Relaxed structures: P41212 SiO2(001) on R-3m B(01-12)

1 cell of SiO2(001) on 1 of B(01-12), with [010] along [2-1-10]; the film is strained by +1.7% and −1.2% in the plane and −0.5% along its normal. The learned potential PET-MAD placed the film on the substrate, for up to three pairs of terminations. DFT then relaxed up to 6 Å on each side of the interface, with the rest of the substrate held and the rest of the film rigid, and the same atoms of each slab alone.

The interface (60 B, 22 O and 11 Si atoms), relaxed in r2SCAN+rVV10:
93
Lattice="4.896 0 0 0 5.0373 0 0 0 50.4" pbc="T T F"
B 2.45 2.429 7.25
B 1.639 3.79 7.601
B 3.258 3.792 7.597
B 0.881 2.325 8.145
B 4.014 2.328 8.142
B 2.448 1.377 8.589
B 2.449 4.796 8.702
B 0.984 3.832 9.192
B 3.911 3.833 9.189
B 1.583 2.267 9.818
B 3.313 2.269 9.817
B 2.447 3.778 10.2
B 4.895 4.814 10.579
B 0.874 1.282 10.968
B 4.024 1.284 10.966
B 1.443 4.736 11.613
B 3.453 4.736 11.613
B 0 3.766 12.062
B 0 2.107 12.202
B 1.443 1.138 12.651
B 3.453 1.138 12.651
B 0.871 4.613 13.311
B 4.025 4.613 13.311
B 0 1.101 13.682
B 2.448 2.114 14.092
B 1.577 3.64 14.463
B 3.319 3.64 14.463
B 1.005 2.078 15.123
B 3.891 2.078 15.123
B 2.448 1.108 15.572
B 2.448 4.487 15.712
B 1.005 3.517 16.161
B 3.891 3.517 16.161
B 1.577 1.955 16.82
B 3.319 1.955 16.82
B 2.448 3.481 17.192
B 0 4.494 17.601
B 0.871 0.982 17.973
B 4.025 0.982 17.973
B 1.443 4.457 18.633
B 3.453 4.457 18.633
B 0 3.488 19.081
B 0 1.828 19.221
B 1.44 0.857 19.673
B 3.46 0.857 19.68
B 0.876 4.328 20.319
B 4.032 4.329 20.329
B 0.006 0.816 20.701
B 2.459 1.829 21.114
B 3.328 3.349 21.481
B 1.584 3.354 21.46
B 1.014 1.791 22.121
B 3.902 1.788 22.136
B 2.457 0.843 22.604
B 2.447 4.242 22.713
B 0.905 3.264 23.118
B 4.015 3.267 23.152
B 1.569 1.729 23.833
B 3.361 1.683 23.887
B 2.454 3.163 23.958
O 3.932 0.983 24.954
Si 0.613 0.986 25.375
O 1.028 4.514 25.877
O 0.832 1.978 26.663
Si 0.615 3.515 27.096
O 3.957 3.757 27.469
O 1.512 3.84 28.399
Si 3.063 4.064 28.783
O 3.294 0.556 29.237
O 3.458 3.075 29.996
Si 3.668 1.543 30.458
O 0.311 1.335 30.888
O 2.76 1.215 31.751
Si 1.219 1.011 32.181
O 1 4.516 32.639
O 0.861 1.997 33.407
Si 0.649 3.53 33.867
O 4.006 3.741 34.296
O 1.557 3.858 35.16
Si 3.097 4.062 35.59
O 3.314 0.556 36.049
O 3.456 3.075 36.816
Si 3.668 1.543 37.276
O 0.311 1.335 37.706
O 2.761 1.241 38.579
Si 1.218 1.046 39.008
O 1 4.575 39.521
O 0.847 2.055 40.207
Si 0.645 3.572 40.726
O 4.009 3.823 41.174
O 1.606 3.767 42.016
Si 3.058 3.138 42.286
O 3.461 2.027 43.224

The strained slab of P41212 SiO2(001) alone (22 O and 11 Si atoms), relaxed in r2SCAN+rVV10:
33
Lattice="4.896 0 0 0 5.0373 0 0 0 32" pbc="T T F"
O 3.954 1.3 6.772
Si 0.282 1 7.604
O 0.954 4.614 7.917
O 1.024 2.05 8.575
Si 0.697 3.543 9.098
O 4.053 3.669 9.566
O 1.6 3.842 10.402
Si 3.138 4.016 10.846
O 3.377 0.509 11.305
O 3.478 3.028 12.079
Si 3.717 1.5 12.535
O 0.36 1.292 12.965
O 2.809 1.172 13.828
Si 1.268 0.968 14.258
O 1.048 4.473 14.716
O 0.91 1.954 15.485
Si 0.698 3.486 15.944
O 4.055 3.698 16.373
O 1.606 3.815 17.237
Si 3.146 4.018 17.667
O 3.363 0.512 18.126
O 3.505 3.032 18.893
Si 3.717 1.5 19.353
O 0.36 1.292 19.783
O 2.81 1.198 20.656
Si 1.267 1.003 21.085
O 1.048 4.531 21.598
O 0.896 2.012 22.284
Si 0.694 3.528 22.803
O 4.058 3.78 23.251
O 1.655 3.724 24.093
Si 3.107 3.095 24.363
O 3.51 1.984 25.301

The interface (60 B, 22 O and 11 Si atoms), relaxed in r2SCAN+rVV10:
93
Lattice="4.896 0 0 0 5.0373 0 0 0 50.4" pbc="T T F"
B 2.45 2.429 7.393
B 1.639 3.79 7.743
B 3.258 3.792 7.739
B 0.881 2.325 8.288
B 4.014 2.328 8.284
B 2.448 1.377 8.731
B 2.449 4.796 8.844
B 0.984 3.832 9.334
B 3.911 3.833 9.332
B 1.583 2.267 9.96
B 3.313 2.269 9.959
B 2.447 3.778 10.342
B 4.895 4.814 10.722
B 0.874 1.282 11.111
B 4.024 1.284 11.108
B 1.443 4.736 11.756
B 3.453 4.736 11.756
B 0 3.766 12.205
B 0 2.107 12.345
B 1.443 1.138 12.793
B 3.453 1.138 12.793
B 0.871 4.613 13.453
B 4.025 4.613 13.453
B 0 1.101 13.825
B 2.448 2.114 14.234
B 1.577 3.64 14.605
B 3.319 3.64 14.605
B 1.005 2.078 15.265
B 3.891 2.078 15.265
B 2.448 1.108 15.714
B 2.448 4.487 15.854
B 1.005 3.517 16.303
B 3.891 3.517 16.303
B 1.577 1.955 16.963
B 3.319 1.955 16.963
B 2.448 3.481 17.334
B 0 4.494 17.744
B 0.871 0.982 18.115
B 4.025 0.982 18.115
B 1.443 4.457 18.775
B 3.453 4.457 18.775
B 0 3.488 19.224
B 0 1.828 19.364
B 1.436 0.857 19.823
B 3.456 0.857 19.816
B 0.865 4.329 20.471
B 4.021 4.329 20.461
B 4.891 0.816 20.844
B 2.437 1.829 21.258
B 1.569 3.349 21.623
B 3.313 3.354 21.602
B 0.995 1.788 22.281
B 3.883 1.791 22.265
B 2.439 0.845 22.75
B 2.45 4.244 22.853
B 0.881 3.269 23.293
B 3.994 3.265 23.259
B 1.536 1.687 24.035
B 3.331 1.73 23.979
B 2.444 3.163 24.092
O 0.968 0.997 25.111
Si 4.287 0.992 25.531
O 3.919 4.508 26.019
O 4.049 1.976 26.818
Si 3.692 3.485 27.26
O 2.131 3.587 27.672
O 4.583 3.878 28.547
Si 1.243 3.988 28.962
O 1.522 0.476 29.406
O 1.585 2.995 30.189
Si 1.846 1.467 30.637
O 3.385 1.259 31.067
O 0.938 1.14 31.93
Si 4.293 0.935 32.36
O 4.074 4.441 32.818
O 3.935 1.921 33.587
Si 3.723 3.454 34.046
O 2.184 3.666 34.475
O 4.631 3.783 35.339
Si 1.276 3.986 35.769
O 1.493 0.48 36.228
O 1.634 3 36.996
Si 1.846 1.467 37.455
O 3.385 1.259 37.885
O 0.943 1.143 38.757
Si 4.293 0.949 39.18
O 4.07 4.457 39.648
O 3.953 1.939 40.407
Si 3.73 3.461 40.879
O 2.181 3.627 41.309
O 4.667 3.851 42.14
Si 1.239 4.477 42.296
O 1.628 0.68 43.066

The strained slab of P41212 SiO2(001) alone (22 O and 11 Si atoms), relaxed in r2SCAN+rVV10:
33
Lattice="4.896 0 0 0 5.0373 0 0 0 32" pbc="T T F"
O 1.127 1.226 7.067
Si 4.732 0.895 7.78
O 4.099 4.474 7.979
O 3.86 1.915 8.66
Si 3.665 3.443 9.144
O 2.127 3.638 9.577
O 4.572 3.721 10.463
Si 1.221 3.932 10.878
O 1.431 0.429 11.339
O 1.593 2.946 12.101
Si 1.806 1.415 12.562
O 3.346 1.207 12.992
O 0.898 1.087 13.855
Si 4.254 0.882 14.285
O 4.034 4.388 14.742
O 3.896 1.869 15.511
Si 3.683 3.401 15.971
O 2.144 3.613 16.4
O 4.591 3.73 17.264
Si 1.236 3.933 17.694
O 1.453 0.427 18.153
O 1.595 2.947 18.92
Si 1.806 1.415 19.38
O 3.346 1.207 19.81
O 0.903 1.09 20.681
Si 4.253 0.897 21.105
O 4.031 4.405 21.573
O 3.913 1.887 22.332
Si 3.69 3.409 22.803
O 2.141 3.575 23.234
O 4.628 3.799 24.065
Si 1.2 4.424 24.221
O 1.588 0.627 24.991
